Relaxed surfaces of Zn2SnGeN4 (Pmn21)

Miller indices refer to the conventional cell with roughly a = 6.5 Å, b = 5.7 Å, c = 5.3 Å. A slab's termination, or an adsorbate's site, needn't be the most stable one. Unless it was free, the lattice is the bulk crystal's, which may come from another functional.

A (010) slab (4 Ge, 16 N, 4 Sn and 8 Zn atoms), relaxed in r2SCAN+rVV10:
32
Lattice="5.3222 0 0 0 6.4715 0 0 0 23.7629" pbc="T T F"
N 3.33 1.717 7.166
N 3.33 4.754 7.166
Zn 5.228 1.646 7.407
Zn 5.228 4.825 7.407
Ge 2.724 3.236 8.003
Sn 2.712 0 8.065
N 0.85 3.236 8.053
N 0.643 0 8.236
N 3.291 3.236 9.836
Ge 0.02 0 10.039
N 3.492 0 10.019
Sn 0.032 3.236 9.994
N 0.676 1.507 10.914
Zn 2.713 1.623 10.912
Zn 2.713 4.848 10.912
N 0.676 4.964 10.914
N 3.337 1.728 12.849
N 3.337 4.743 12.849
Zn 0.052 1.613 12.851
Zn 0.052 4.859 12.851
N 0.831 3.236 13.744
Ge 2.681 3.236 13.724
Sn 2.693 0 13.769
N 0.63 0 13.927
N 3.304 3.236 15.527
N 3.511 0 15.71
Sn 0.051 3.236 15.698
Ge 0.063 0 15.76
Zn 2.567 1.589 16.356
Zn 2.567 4.882 16.356
N 0.669 1.519 16.597
N 0.669 4.953 16.597
